Relaxed point defects in Zr3Fe2Ge2Si (Cmcm)

Each is one defect in a periodic cell, named by the atoms that it adds and removes. Nearby atoms may have rearranged, and its site needn't be the most stable one. Unless it was free, the lattice is the bulk crystal's, which may come from another functional.

One Zr vacancy (Fe20Ge20Si10Zr29, net moment 43.8 μB), relaxed in r2SCAN:
79
Lattice="0 -10.5248 0 -9.5001 5.2624 0 0 0 -13.358" pbc="T T T"
Ge -0.184 -9.266 -12.763
Ge -1.861 -4.288 -12.757
Ge -5.72 -4.101 -12.768
Ge -7.631 1.084 -12.727
Ge -3.638 1.295 -12.739
Fe -3.719 -2.856 -12.242
Fe -7.711 -2.795 -12.215
Fe -0.045 -2.847 -12.241
Fe -5.701 2.409 -12.216
Zr -3.837 -6.093 -11.8
Zr -7.616 -6.014 -11.774
Zr -5.661 -0.771 -11.777
Zr -1.9 -0.722 -11.764
Fe -9.424 -0.928 -11.703
Si -1.853 -6.925 -10.079
Si -7.618 -1.665 -10.067
Si -5.719 -6.972 -10.034
Zr -9.46 -3.77 -10.013
Zr -5.719 -3.79 -10.034
Zr -1.875 -3.826 -10.038
Si -3.786 -1.742 -10.034
Si -0.005 -1.724 -10.036
Zr -7.606 1.456 -10.017
Zr -3.818 1.489 -10.003
Zr -7.608 -6.025 -8.291
Zr -3.784 -6.022 -8.301
Zr -0.001 -6.005 -8.287
Zr -5.707 -0.765 -8.306
Zr -1.897 -0.76 -8.29
Fe -1.892 -8.097 -7.887
Fe -7.609 -2.828 -7.874
Fe -3.794 -2.824 -7.842
Fe 0 -2.821 -7.838
Fe -5.697 2.435 -7.85
Ge 0 -9.403 -7.263
Ge -5.7 -4.13 -7.277
Ge -1.899 -4.132 -7.264
Ge -7.598 1.131 -7.26
Ge -3.798 1.13 -7.263
Ge -5.703 -6.375 -6.112
Ge -1.901 -6.394 -6.113
Ge -7.595 -1.126 -6.114
Ge -3.797 -1.112 -6.098
Ge -0.002 -1.116 -6.093
Fe -3.814 -7.684 -5.526
Fe -9.495 -2.426 -5.532
Fe -5.686 -2.429 -5.527
Fe -1.9 -2.426 -5.515
Fe -7.603 2.838 -5.517
Zr -7.597 -4.484 -5.087
Zr -3.798 -4.491 -5.084
Zr 0 -4.493 -5.082
Zr -5.703 0.772 -5.08
Zr -1.9 0.788 -5.085
Zr -5.725 -6.71 -3.344
Zr -1.895 -6.711 -3.337
Si -1.896 -3.557 -3.321
Si -9.489 -3.523 -3.349
Si -5.689 -3.546 -3.336
Zr -3.785 -1.458 -3.324
Zr -0.012 -1.46 -3.323
Zr -7.587 -1.448 -3.348
Si -7.612 1.71 -3.327
Si -3.813 1.742 -3.347
Zr -7.606 -4.467 -1.584
Zr -3.787 -4.524 -1.588
Zr -0.011 -4.541 -1.589
Zr -5.698 0.8 -1.566
Zr -1.903 0.816 -1.596
Fe -3.861 -7.667 -1.202
Fe -9.413 -2.41 -1.184
Fe -5.651 -2.423 -1.167
Fe -1.893 -2.453 -1.093
Fe -7.657 2.81 -1.127
Ge -5.748 -6.381 -0.584
Ge -7.555 -1.113 -0.589
Ge -3.781 -1.061 -0.563
Ge -0.012 -1.056 -0.567
Ge -1.88 -6.538 -0.531

One Fe vacancy (Fe19Ge20Si10Zr30, net moment 40.2 μB), relaxed in r2SCAN:
79
Lattice="0 -10.5248 0 -9.5001 5.2624 0 0 0 -13.358" pbc="T T T"
Ge 0 -9.477 -12.79
Ge -5.711 -4.136 -12.761
Ge -3.789 1.126 -12.761
Ge -1.725 -3.954 -12.725
Ge -7.775 1.309 -12.725
Fe -1.857 -8.093 -12.223
Fe -7.643 -2.83 -12.223
Fe -3.784 -2.848 -12.199
Fe -5.716 2.414 -12.199
Zr -7.597 -6.095 -11.786
Zr -3.79 -6.019 -11.763
Zr 0 -5.979 -11.757
Zr -5.71 -0.756 -11.763
Zr -1.903 -0.833 -11.786
Zr 0 -9.065 -10.028
Si -5.684 -6.963 -10.022
Si -1.894 -6.975 -10.022
Zr -5.708 -3.804 -10.015
Zr -1.948 -3.795 -9.982
Si -7.606 -1.713 -10.022
Si -3.816 -1.7 -10.022
Si 0 -1.701 -10.011
Zr -7.552 1.468 -9.982
Zr -3.792 1.458 -10.015
Zr -7.597 -6.024 -8.269
Zr -3.795 -6.026 -8.277
Zr 0 -6.018 -8.274
Zr -5.705 -0.764 -8.277
Zr -1.903 -0.762 -8.269
Fe -1.895 -8.087 -7.83
Fe -7.605 -2.825 -7.83
Fe -3.798 -2.829 -7.839
Fe 0 -2.841 -7.846
Fe -5.702 2.433 -7.839
Ge 0 -9.399 -7.26
Ge -5.701 -4.131 -7.256
Ge -3.8 1.131 -7.256
Ge -1.902 -4.135 -7.242
Ge -7.598 1.127 -7.242
Ge -5.696 -6.379 -6.097
Ge -1.897 -6.376 -6.083
Ge -7.603 -1.114 -6.083
Ge -3.804 -1.116 -6.097
Ge 0 -1.123 -6.099
Fe -3.794 -7.686 -5.516
Fe 0 -7.689 -5.517
Fe -5.706 -2.424 -5.516
Fe -1.906 -2.418 -5.516
Fe -7.594 2.844 -5.516
Zr -7.6 -4.486 -5.075
Zr -3.803 -4.484 -5.072
Zr 0 -4.475 -5.072
Zr -5.697 0.778 -5.072
Zr -1.9 0.777 -5.075
Si 0 -8.805 -3.324
Zr -5.679 -6.703 -3.338
Zr -1.887 -6.71 -3.316
Si -5.71 -3.538 -3.327
Si -1.912 -3.517 -3.342
Zr -7.613 -1.448 -3.316
Zr -3.821 -1.44 -3.338
Zr 0 -1.443 -3.329
Si -7.588 1.745 -3.342
Si -3.79 1.724 -3.327
Zr -7.611 -4.516 -1.595
Zr -3.794 -4.455 -1.57
Zr 0 -4.437 -1.584
Zr -1.889 0.746 -1.595
Zr -5.706 0.807 -1.57
Fe -1.973 -2.406 -1.2
Fe -7.527 2.857 -1.2
Fe -3.738 -7.688 -1.144
Fe 0 -7.68 -1.117
Fe -5.762 -2.425 -1.144
Ge -5.654 -6.384 -0.578
Ge -1.887 -6.303 -0.552
Ge -3.846 -1.121 -0.578
Ge -7.613 -1.04 -0.552
Ge 0 -1.263 -0.534

One Ge vacancy (Fe20Ge19Si10Zr30, net moment 42.4 μB), relaxed in r2SCAN:
79
Lattice="0 -10.5248 0 -9.5001 5.2624 0 0 0 -13.358" pbc="T T T"
Ge -1.918 -4.129 -12.782
Ge -7.583 1.134 -12.782
Ge -5.846 -4 -12.744
Ge -3.654 1.263 -12.744
Fe -1.303 -8.33 -12.3
Fe -8.197 -3.068 -12.3
Fe 0 -2.79 -12.264
Fe -3.824 -2.825 -12.21
Fe -5.676 2.438 -12.21
Zr -3.808 -6.065 -11.797
Zr -7.574 -6.019 -11.757
Zr 0 -5.977 -11.768
Zr -5.693 -0.802 -11.797
Zr -1.926 -0.757 -11.757
Si -1.885 -6.99 -10.054
Si -7.615 -1.727 -10.054
Zr 0 -9.093 -9.991
Si -5.696 -6.975 -10.026
Zr -5.694 -3.804 -10.01
Zr -1.901 -3.798 -10.025
Si -3.804 -1.713 -10.026
Si 0 -1.707 -10.04
Zr -7.599 1.465 -10.025
Zr -3.807 1.458 -10.01
Zr -7.601 -6.038 -8.277
Zr -3.792 -6.032 -8.287
Zr 0 -6.02 -8.281
Zr -5.708 -0.77 -8.287
Zr -1.9 -0.775 -8.277
Fe -1.885 -8.093 -7.846
Fe -7.615 -2.831 -7.846
Fe -3.807 -2.826 -7.844
Fe 0 -2.823 -7.836
Fe -5.693 2.436 -7.844
Ge -5.704 -4.134 -7.261
Ge -1.903 -4.129 -7.266
Ge -7.597 1.133 -7.266
Ge -3.796 1.128 -7.261
Ge 0 -9.413 -7.24
Ge -5.698 -6.377 -6.098
Ge -1.902 -6.374 -6.103
Ge -7.599 -1.111 -6.103
Ge -3.802 -1.114 -6.098
Ge 0 -1.121 -6.072
Fe -3.798 -7.682 -5.523
Fe 0 -7.676 -5.522
Fe -5.702 -2.42 -5.523
Fe -1.9 -2.425 -5.519
Fe -7.6 2.837 -5.519
Zr -7.601 -4.477 -5.074
Zr -3.798 -4.476 -5.079
Zr 0 -4.479 -5.073
Zr -5.702 0.786 -5.079
Zr -1.9 0.785 -5.074
Si 0 -8.77 -3.337
Zr -5.722 -6.69 -3.336
Zr -1.906 -6.695 -3.337
Si -5.688 -3.508 -3.343
Si -1.899 -3.529 -3.325
Zr -7.594 -1.432 -3.337
Zr -3.779 -1.427 -3.336
Zr 0 -1.439 -3.296
Si -7.601 1.733 -3.325
Si -3.812 1.754 -3.343
Zr -3.812 -4.455 -1.575
Zr 0 -4.494 -1.592
Zr -7.594 -4.442 -1.6
Zr -5.688 0.807 -1.575
Zr -1.906 0.82 -1.6
Fe -3.854 -7.648 -1.191
Fe -5.646 -2.385 -1.191
Fe 0 -7.759 -1.091
Fe -1.794 -2.374 -1.137
Fe -7.706 2.888 -1.137
Ge -1.9 -6.424 -0.561
Ge -5.737 -6.34 -0.575
Ge -7.6 -1.161 -0.561
Ge -3.763 -1.078 -0.575
Ge 0 -0.879 -0.484

One Si vacancy (Fe20Ge20Si9Zr30, net moment 41.7 μB), relaxed in r2SCAN:
79
Lattice="0 -10.5248 0 -9.5001 5.2624 0 0 0 -13.358" pbc="T T T"
Ge 0 -9.515 -12.811
Ge -5.731 -4.166 -12.789
Ge -3.768 1.096 -12.789
Ge -1.725 -3.94 -12.749
Ge -7.775 1.322 -12.749
Fe -1.84 -8.101 -12.262
Fe -7.66 -2.839 -12.262
Fe -3.818 -2.873 -12.232
Fe -5.681 2.39 -12.232
Zr -7.594 -6.111 -11.796
Zr -3.783 -6.032 -11.796
Zr 0 -5.95 -11.775
Zr -5.717 -0.769 -11.796
Zr -1.905 -0.849 -11.796
Zr 0 -9.041 -10.068
Si -5.673 -6.986 -10.056
Si -1.891 -6.98 -10.052
Si -7.608 -1.718 -10.052
Si -3.826 -1.723 -10.056
Zr -5.723 -3.821 -10.046
Zr -2.017 -3.841 -10.004
Fe 0 -1.914 -10.025
Zr -7.482 1.422 -10.004
Zr -3.776 1.441 -10.046
Zr -7.62 -6.078 -8.343
Zr -3.796 -6.051 -8.301
Zr 0 -6.025 -8.303
Zr -5.704 -0.789 -8.301
Zr -1.879 -0.815 -8.343
Fe -1.878 -8.107 -7.855
Fe -3.839 -2.859 -7.866
Fe 0 -2.891 -7.897
Fe -7.621 -2.844 -7.855
Fe -5.66 2.404 -7.866
Ge 0 -9.454 -7.307
Ge -5.725 -4.172 -7.294
Ge -1.924 -4.155 -7.257
Ge -7.575 1.108 -7.257
Ge -3.774 1.09 -7.294
Ge -5.696 -6.407 -6.131
Ge -1.902 -6.398 -6.107
Ge 0 -1.175 -6.126
Ge -7.598 -1.136 -6.107
Ge -3.803 -1.145 -6.131
Fe 0 -7.719 -5.563
Fe -3.795 -7.72 -5.548
Fe -5.704 -2.457 -5.548
Fe -1.924 -2.443 -5.535
Fe -7.575 2.819 -5.535
Zr -7.605 -4.52 -5.109
Zr -3.811 -4.514 -5.097
Zr 0 -4.481 -5.114
Zr -5.688 0.749 -5.097
Zr -1.894 0.743 -5.109
Si 0 -8.834 -3.355
Zr -5.677 -6.728 -3.367
Si -5.714 -3.566 -3.356
Si -1.915 -3.538 -3.371
Zr -3.822 -1.465 -3.367
Zr 0 -1.464 -3.353
Si -7.584 1.725 -3.371
Si -3.785 1.696 -3.356
Zr -1.885 -6.74 -3.343
Zr -7.614 -1.478 -3.343
Zr -7.617 -4.547 -1.622
Zr -3.797 -4.473 -1.598
Zr 0 -4.446 -1.611
Zr -1.882 0.715 -1.622
Zr -5.702 0.789 -1.598
Fe -3.731 -7.709 -1.173
Fe -5.769 -2.446 -1.173
Fe -1.975 -2.418 -1.239
Fe -7.524 2.844 -1.239
Fe 0 -7.696 -1.135
Ge -5.652 -6.407 -0.606
Ge -1.886 -6.31 -0.58
Ge -3.847 -1.144 -0.606
Ge -7.614 -1.048 -0.58
Ge 0 -1.304 -0.534
